Relaxed surfaces of Cs4BAl3Ti4O16 (I-42m)

Miller indices refer to the conventional cell with roughly a = 8.0 Å, c = 16.1 Å. A slab's termination, or an adsorbate's site, needn't be the most stable one. Unless it was free, the lattice is the bulk crystal's, which may come from another functional.

A (112) slab (9 Al, 3 B, 12 Cs, 48 O and 12 Ti atoms), relaxed in r2SCAN with the first 28 atoms held:
84
Lattice="9.8494 0 0 0 11.3748 0 0 0 29.1682" pbc="T T F"
Cs 8.18 2.87 12.833
Cs 3.324 5.687 12.85
Cs 8.18 8.505 12.833
Cs 3.294 0 12.892
O 6.556 5.687 13.174
O 6.514 0 13.445
O 1.677 2.65 13.424
O 1.677 8.724 13.424
Ti 6.586 5.687 14.992
Ti 1.711 2.683 15.224
Ti 1.711 8.692 15.224
Ti 6.4 0 15.255
O 7.477 4.238 15.582
O 7.477 7.137 15.582
O 4.917 5.687 15.702
O 4.676 0 15.832
O 2.589 1.216 15.845
O 0.002 2.65 15.791
O 2.489 4.226 15.774
O 2.489 7.149 15.774
O 0.002 8.724 15.791
O 2.589 10.159 15.845
O 7.253 1.45 15.898
O 7.253 9.925 15.898
B 3.281 0 16.335
Al 8.206 2.844 16.335
Al 3.281 5.687 16.335
Al 8.206 8.531 16.335
Cs 6.588 0 8.35
Cs 1.679 3.017 8.352
Cs 6.606 5.687 8.374
Cs 1.679 8.357 8.352
O 9.684 0 8.63
O 4.998 3.021 8.774
O 4.998 8.354 8.774
O 9.821 5.687 8.861
Ti 0.02 0 10.347
Ti 5.005 3.004 10.499
Ti 5.005 8.371 10.499
Ti 9.693 5.687 10.591
O 0.974 1.463 10.915
O 0.974 9.912 10.915
O 5.772 1.443 11.126
O 3.282 3.093 11.134
O 3.282 8.282 11.134
O 5.772 9.932 11.126
O 8.222 0 11.176
O 5.886 4.479 11.184
O 7.951 5.687 11.186
O 5.886 6.896 11.184
O 0.681 4.229 11.311
O 0.681 7.146 11.311
B 6.566 5.687 11.601
Al 6.565 0 11.663
Al 1.657 2.854 11.656
Al 1.657 8.521 11.656
Cs 4.88 2.824 17.125
Cs 9.84 5.687 17.086
Cs 4.88 8.55 17.125
Cs 0.029 0 17.182
O 3.29 0 17.834
O 8.211 2.99 18.108
O 3.304 5.687 18.109
O 8.211 8.385 18.108
Ti 3.59 0 19.588
Ti 8.498 2.994 19.859
Ti 3.336 5.687 19.887
Ti 8.498 8.381 19.859
O 4.576 1.45 20.039
O 4.576 9.925 20.039
O 9.453 4.502 20.243
O 9.453 6.873 20.243
O 9.374 1.466 20.322
O 9.374 9.909 20.322
B 0.273 5.687 20.365
Al 0.338 0 20.511
O 2.022 0 20.501
Al 5.249 2.905 20.545
O 4.236 4.241 20.489
O 1.627 5.687 20.515
O 4.236 7.134 20.489
Al 5.249 8.469 20.545
O 6.915 3.042 20.737
O 6.915 8.333 20.737

A (102) slab (12 Al, 4 B, 16 Cs, 64 O and 16 Ti atoms), relaxed in r2SCAN with the first 48 atoms held:
112
Lattice="8.0432 0 0 0 22.747 0 0 0 27.763" pbc="T T F"
Ti 1.897 0.018 12.318
O 2.899 1.514 12.332
O 3.173 4.365 12.395
Ti 2.125 5.828 12.441
Cs 6.014 11.337 12.45
O 2.988 21.32 12.415
Cs 6.051 22.736 12.424
Al 4.022 2.843 12.46
Cs 6.014 5.722 12.47
O 3.162 7.322 12.468
B 4.022 8.53 12.46
O 3.162 9.737 12.452
Ti 2.125 11.231 12.479
O 3.173 12.694 12.525
Al 4.022 14.216 12.46
Cs 6.051 17.07 12.496
O 2.988 18.486 12.504
Al 4.022 19.903 12.46
O 2.899 15.545 12.588
Ti 1.897 17.041 12.602
O 4.881 8.521 13.668
O 0.849 0.064 13.781
O 5.144 14.344 13.788
O 1.034 5.73 13.886
O 5.055 19.858 13.877
O 4.871 2.777 13.982
O 1.122 11.244 13.975
O 0.86 17.067 14.095
Ti 5.918 8.548 15.161
O 6.921 10.044 15.175
O 7.194 12.894 15.238
Al 0 -0.001 15.303
Cs 2.029 2.852 15.339
O 7.01 4.269 15.348
Al 0 5.686 15.303
O 7.01 7.102 15.259
Cs 2.029 8.519 15.267
Al 0 11.372 15.303
Cs 1.992 14.252 15.313
Ti 6.146 14.358 15.284
O 7.183 15.851 15.311
B 0 17.059 15.303
O 7.183 18.267 15.295
Ti 6.146 19.76 15.322
Cs 1.992 19.866 15.293
O 6.921 1.327 15.431
Ti 5.918 2.823 15.445
O 7.194 21.224 15.368
O 5.177 2.478 8.341
O 1.363 16.995 8.325
O 4.711 8.571 8.432
O 1.163 0.464 8.624
Cs 3.296 15.61 8.561
Cs 2.464 2.994 8.915
Cs 1.733 20.508 8.92
O 7.172 4.396 9.391
O 7.457 13.113 9.418
O 7.327 18.677 9.421
O 6.709 21.429 9.42
O 6.836 15.983 9.505
Al 0.194 17.184 9.536
Ti 6.202 2.785 9.631
O 7.161 7.355 9.595
Cs 2.161 8.524 9.593
O 6.775 10.311 9.591
Ti 6.06 19.929 9.574
B 0.446 0.586 9.728
Ti 5.826 8.659 9.675
Ti 6.219 14.392 9.663
Al 7.839 5.836 9.848
Al 7.872 11.52 9.864
O 7.495 1.495 9.972
O 1.166 5.891 10.87
O 1.115 11.289 10.933
O 0.824 22.566 10.881
O 5.049 14.221 10.994
O 4.985 19.759 11.008
O 5.18 2.902 11.172
O 0.789 16.983 11.183
O 4.884 8.569 11.274
O 0.862 17.019 16.489
O 4.811 8.606 16.58
O 1.158 22.687 16.591
O 0.963 5.83 16.755
O 1.028 11.367 16.769
O 5.136 14.3 16.83
O 4.845 3.023 16.882
O 5.188 19.698 16.893
O 3.474 1.347 17.791
Al 3.851 14.068 17.899
Al 3.818 19.752 17.915
B 4.468 2.256 18.035
Ti 2.181 0.057 18.132
Ti 2.197 11.197 18.1
Ti 1.805 16.93 18.088
Ti 2.039 5.659 18.189
Al 4.215 8.404 18.227
O 2.754 15.277 18.172
Cs 6.183 17.065 18.17
O 3.14 18.234 18.168
O 2.687 4.159 18.343
O 3.306 6.912 18.342
O 2.814 9.605 18.258
O 3.435 12.475 18.345
O 3.15 21.192 18.372
Cs 5.754 5.08 18.843
Cs 6.486 22.594 18.848
O 5.184 2.377 19.139
Cs 7.318 9.979 19.202
O 0.689 17.017 19.331
O 1.156 0.364 19.422
O 5.385 8.594 19.438

A (110) slab (6 Al, 2 B, 8 Cs, 32 O and 8 Ti atoms), relaxed in r2SCAN with the first 24 atoms held:
56
Lattice="9.8494 0 0 -3.2812 9.2868 0 0 0 27.9884" pbc="T T F"
Al 0 0 12.661
Cs 3.272 1.201 12.661
O 0.052 1.754 12.661
Ti 0.165 3.564 12.661
O 1.889 4.14 12.661
B 3.284 4.643 12.661
Cs 6.526 5.802 12.661
O 3.294 6.126 12.661
Ti 3.263 7.944 12.661
O 4.932 8.654 12.661
O 3.977 4.154 13.877
O -0.688 4.207 14.111
O 2.373 8.534 14.111
O -2.489 8.726 14.123
O 4.889 1.733 15.312
Ti 4.854 3.533 15.344
O 6.563 4.1 15.312
Al 4.925 0 15.505
Cs 8.235 1.142 15.531
Al -1.641 4.643 15.505
Cs 1.669 5.785 15.479
O -1.677 6.376 15.698
Ti -1.711 8.176 15.666
O -0.002 8.743 15.698
O -2.775 8.929 8.522
O 3.982 4.15 8.653
O -1.563 6.343 9.436
O 0.067 8.648 9.436
Cs 1.804 5.69 9.568
Ti -1.743 8.199 9.623
Cs 8.272 1.116 9.679
O 5.02 1.687 9.996
Ti 4.832 3.549 9.96
O 6.65 3.991 9.996
Al 4.715 0.057 10.052
Al 8.085 4.822 10.052
O -0.576 4.146 11.08
O 2.467 8.449 11.08
O -2.38 8.65 11.32
O 3.994 4.142 11.504
O -0.833 3.905 16.852
O 4.096 4.069 16.932
O 2.609 8.771 16.852
O -2.538 8.761 17.209
B 9.654 0.138 18.03
Al 3.097 4.776 18.134
O 0.06 1.426 18.351
Ti -0.068 3.332 18.434
Ti 3.404 8.241 18.434
O 5.244 8.755 18.351
O 1.735 3.897 18.541
O 3.471 6.353 18.541
Cs 3.369 0.942 18.689
Cs 6.803 5.797 18.689
O -1.022 3.965 19.648
O 2.49 8.929 19.648

A (111) slab (12 Al, 4 B, 16 Cs, 64 O and 16 Ti atoms), relaxed in r2SCAN with the first 42 atoms held:
112
Lattice="11.3748 0 0 -5.6874 17.0588 0 0 0 27.1564" pbc="T T F"
O 4.238 11.285 11.733
O 7.137 11.285 11.733
Al -2.844 12.32 11.894
Al 2.844 12.32 11.894
O 0 0.394 11.983
O 0 8.983 12.18
O 5.687 0.427 12.255
O 5.687 8.787 12.371
Ti 3.005 5.768 12.594
Ti 8.37 5.768 12.594
Cs 0 14.238 12.6
Cs 5.687 14.255 12.551
O -1.462 6.667 12.911
O 1.462 6.667 12.911
O 4.471 6.782 12.952
O 6.903 6.782 12.952
Al 0 7.581 13.235
B 5.687 7.581 13.235
O 3.037 4.278 13.604
O 8.338 4.278 13.604
O -2.65 12.826 13.552
O 2.65 12.826 13.552
Ti 0 0.919 13.724
Cs -2.87 9.446 13.894
Cs 2.87 9.446 13.894
Ti 5.687 0.811 14.028
O 1.45 1.936 14.05
O 9.925 1.936 14.05
O 4.238 1.807 14.414
O 7.137 1.807 14.414
Al 2.844 2.843 14.575
Al 8.531 2.843 14.575
O 5.687 7.976 14.664
O 0 8.009 14.936
O 5.687 16.565 14.861
O 0 16.368 15.052
Cs 5.687 4.777 15.232
Cs 0 4.76 15.281
Ti -2.683 13.35 15.275
Ti 2.683 13.35 15.275
O -4.226 14.248 15.592
O 4.226 14.248 15.592
O -3.018 14.547 8.246
O 3.018 14.547 8.246
Ti 0 3.583 8.324
O -1.49 4.628 8.284
O 1.49 4.628 8.284
Ti 5.687 2.758 8.55
O 4.179 3.749 8.597
O 7.196 3.749 8.597
Cs -2.96 11.661 8.57
Cs 2.96 11.661 8.57
Al 2.865 4.564 9.28
Al 8.51 4.564 9.28
O 0 9.845 9.388
O 5.687 9.824 9.621
O 5.687 1.463 9.652
O 0 2.679 9.694
Cs 0 7.129 9.801
Ti -3.011 15.185 9.803
Ti 3.011 15.185 9.803
Cs 5.687 7.058 9.957
O -1.499 16.194 10.203
O 1.499 16.194 10.203
O -4.484 16.361 10.257
O 4.484 16.361 10.257
Al 0 16.933 10.577
O 3.002 5.36 10.744
O 8.373 5.36 10.744
B 5.687 16.722 10.765
O -3.086 13.753 10.938
O 3.086 13.753 10.938
Ti 0 10.438 11.02
Ti 5.687 10.304 11.298
O -1.475 11.44 11.343
O 1.475 11.44 11.343
Cs 2.802 1.566 11.372
Cs 8.573 1.566 11.372
O -1.224 14.317 15.562
O 1.224 14.317 15.562
B 0 15.214 15.948
Al 5.687 15.217 15.978
O 2.688 3.468 16.177
O 8.687 3.468 16.177
Ti 5.687 8.512 16.401
O -2.637 11.969 16.579
O 2.637 11.969 16.579
Ti 0 8.346 16.727
O 4.269 9.597 16.738
O 7.105 9.597 16.738
Al -2.778 10.341 16.949
Al 2.778 10.341 16.949
O -1.427 9.385 17.171
O 1.427 9.385 17.171
O 0 15.497 17.294
Cs -2.768 17.049 17.318
Cs 2.768 17.049 17.318
O 5.687 7.153 17.53
O 0 6.852 17.664
O 5.687 15.489 17.662
Ti 2.704 3.838 18.003
Ti 8.671 3.838 18.003
Cs 5.687 12.824 18.147
Cs 0 12.897 18.084
B 0 5.517 18.194
O -1.193 4.932 18.323
O 1.193 4.932 18.323
Al 5.687 5.619 18.338
O 4.206 4.879 18.397
O 7.169 4.879 18.397
O 2.717 2.386 18.824
O 8.658 2.386 18.824
